Relaxed structures: Fm-3m CoSi2(111) on Pnma IrSi(010)

6 cells of CoSi2(111) on 2 of IrSi(010), with [1-21] along [001]; the film is strained by −1.8% and −4.0% in the plane and +2.6% along its normal. The learned potential PET-MAD placed the film on the substrate, for up to three pairs of terminations. DFT then relaxed up to 6 Å on each side of the interface, with the rest of the substrate held and the rest of the film rigid, and the same atoms of each slab alone.

The interface (24 Co, 32 Ir and 80 Si atoms), relaxed in r2SCAN+rVV10:
136
Lattice="0 6.2437 0 -11.0582 0 0 0 0 38.4" pbc="T T F"
Si -7.259 5.994 7.248
Si -1.73 5.994 7.248
Si -10.023 3.378 7.25
Si -4.493 3.378 7.25
Ir -10.969 1.271 7.374
Ir -5.439 1.271 7.374
Ir -8.204 1.856 7.367
Ir -2.675 1.856 7.367
Ir -8.273 4.443 8.671
Ir -2.744 4.443 8.671
Ir -11.038 4.923 8.672
Ir -5.508 4.923 8.672
Si -9.297 0.394 8.79
Si -3.768 0.394 8.79
Si -6.537 2.734 8.794
Si -1.008 2.734 8.794
Si -10.05 3.557 10.42
Si -4.521 3.557 10.42
Si -7.286 5.809 10.42
Si -1.757 5.809 10.42
Ir -5.541 1.284 10.451
Ir -0.012 1.284 10.451
Ir -8.307 1.839 10.453
Ir -2.778 1.839 10.453
Si -9.296 0.397 12.058
Si -3.767 0.397 12.058
Si -6.532 2.725 12.058
Si -1.003 2.725 12.058
Ir -8.31 4.4 12.058
Ir -2.781 4.4 12.058
Ir -5.546 4.966 12.058
Ir -0.017 4.966 12.058
Ir -8.298 1.866 13.642
Ir -11.042 1.289 13.698
Ir -5.55 1.259 13.695
Ir -2.767 1.853 13.673
Si -4.571 3.513 13.678
Si -10.031 3.565 13.705
Si -7.337 5.814 13.723
Si -1.738 5.858 13.661
Si -3.806 0.352 15.218
Si -0.981 2.794 15.232
Si -9.222 0.466 15.35
Si -6.609 2.71 15.305
Ir -2.792 4.399 15.256
Ir -5.577 4.961 15.34
Ir -11.051 4.987 15.379
Ir -8.315 4.416 15.497
Ir -10.999 1.283 16.821
Ir -2.718 1.846 16.754
Si -4.556 3.421 16.804
Si -1.749 5.918 16.824
Ir -5.488 1.276 16.878
Si -10.037 3.511 16.997
Si -7.29 5.931 17.034
Ir -8.251 1.861 17.161
Ir -2.892 4.42 18.181
Si -1.142 2.72 18.342
Ir -5.516 5.032 18.348
Ir -0.165 4.947 18.475
Si -3.721 0.532 18.58
Si -6.355 2.69 18.64
Ir -8.37 4.433 18.559
Si -9.552 0.526 18.653
Si -8.379 2.373 19.926
Si -2.145 5.38 20.158
Si -4.459 2.48 20.315
Si -6.37 5.64 20.374
Si -0.744 2.195 20.501
Si -9.776 5.212 20.454
Co -2.785 1.129 20.908
Co -4.233 4.653 20.863
Co -9.881 1.155 20.979
Co -6.475 1.635 20.986
Co -7.92 4.232 21.221
Co -0.59 4.33 21.224
Si -2.541 3.365 21.846
Si -8.078 0.216 21.948
Si -0.736 0.215 21.925
Si -4.605 0.409 21.93
Si -9.837 3.249 21.978
Si -6.011 3.577 22
Si -2.584 1.274 23.33
Si -9.929 1.24 23.38
Si -6.294 1.382 23.407
Si -4.273 4.499 23.358
Si -8.037 4.391 23.475
Si -0.66 4.388 23.456
Co -8.079 0.283 24.224
Co -4.436 0.314 24.182
Co -0.734 0.281 24.199
Co -2.531 3.376 24.168
Co -6.115 3.457 24.243
Co -9.886 3.34 24.257
Si -7.999 2.388 25.086
Si -4.344 2.38 25.116
Si -0.705 2.37 25.09
Si -9.926 5.488 25.069
Si -6.229 5.534 25.107
Si -2.571 5.504 25.071
Si -8.062 0.282 26.552
Si -4.376 0.282 26.552
Si -0.69 0.282 26.552
Si -9.905 3.404 26.552
Si -6.219 3.404 26.552
Si -2.533 3.404 26.552
Co -8.064 2.382 27.388
Co -4.378 2.382 27.388
Co -0.692 2.382 27.388
Co -9.907 5.504 27.388
Co -6.221 5.504 27.388
Co -2.535 5.504 27.388
Si -9.905 1.36 28.22
Si -6.219 1.36 28.22
Si -2.533 1.36 28.22
Si -8.062 4.482 28.22
Si -4.376 4.482 28.22
Si -0.69 4.482 28.22
Si -8.061 2.383 29.685
Si -4.375 2.383 29.685
Si -0.689 2.383 29.685
Si -9.904 5.505 29.685
Si -6.218 5.505 29.685
Si -2.532 5.505 29.685
Co -9.905 1.356 30.537
Co -6.218 1.356 30.537
Co -2.532 1.356 30.537
Co -8.061 4.478 30.537
Co -4.375 4.478 30.537
Co -0.689 4.478 30.537
Si -8.062 0.334 31.206
Si -4.376 0.334 31.206
Si -0.69 0.334 31.206
Si -9.905 3.456 31.206
Si -6.219 3.456 31.206
Si -2.533 3.456 31.206

The strained slab of Fm-3m CoSi2(111) alone (24 Co and 48 Si atoms), relaxed in r2SCAN+rVV10:
72
Lattice="0 6.2437 0 -11.0582 0 0 0 0 24" pbc="T T F"
Si -8.025 2.339 6.524
Si -4.339 2.339 6.524
Si -0.653 2.339 6.524
Si -9.868 5.461 6.524
Si -6.182 5.461 6.524
Si -2.496 5.461 6.524
Co -9.868 1.321 7.266
Co -6.182 1.321 7.266
Co -2.496 1.321 7.266
Co -8.025 4.443 7.266
Co -4.339 4.443 7.266
Co -0.653 4.443 7.266
Si -8.025 0.296 8.109
Si -4.339 0.296 8.109
Si -0.653 0.296 8.109
Si -9.868 3.418 8.109
Si -6.182 3.418 8.109
Si -2.496 3.418 8.109
Si -9.868 1.308 9.57
Si -6.182 1.308 9.57
Si -2.496 1.308 9.57
Si -8.025 4.43 9.57
Si -4.339 4.43 9.57
Si -0.653 4.43 9.57
Co -8.025 0.291 10.424
Co -4.339 0.291 10.424
Co -0.653 0.291 10.424
Co -9.868 3.413 10.424
Co -6.182 3.413 10.424
Co -2.496 3.413 10.424
Si -8.025 2.401 11.257
Si -4.339 2.401 11.257
Si -0.653 2.401 11.257
Si -9.868 5.523 11.257
Si -6.182 5.523 11.257
Si -2.496 5.523 11.257
Si -8.024 0.29 12.73
Si -4.338 0.29 12.73
Si -0.652 0.29 12.73
Si -9.867 3.412 12.73
Si -6.181 3.412 12.73
Si -2.495 3.412 12.73
Co -8.026 2.39 13.567
Co -4.34 2.39 13.567
Co -0.654 2.39 13.567
Co -9.869 5.512 13.567
Co -6.183 5.512 13.567
Co -2.497 5.512 13.567
Si -9.867 1.368 14.399
Si -6.181 1.368 14.399
Si -2.494 1.368 14.399
Si -8.024 4.49 14.399
Si -4.338 4.49 14.399
Si -0.651 4.49 14.399
Si -8.023 2.392 15.864
Si -4.337 2.392 15.864
Si -0.651 2.392 15.864
Si -9.866 5.513 15.864
Si -6.18 5.513 15.864
Si -2.494 5.513 15.864
Co -9.866 1.365 16.715
Co -6.18 1.365 16.715
Co -2.494 1.365 16.715
Co -8.023 4.487 16.715
Co -4.337 4.487 16.715
Co -0.651 4.487 16.715
Si -8.024 0.343 17.385
Si -4.338 0.343 17.385
Si -0.652 0.343 17.385
Si -9.867 3.464 17.385
Si -6.181 3.464 17.385
Si -2.495 3.464 17.385
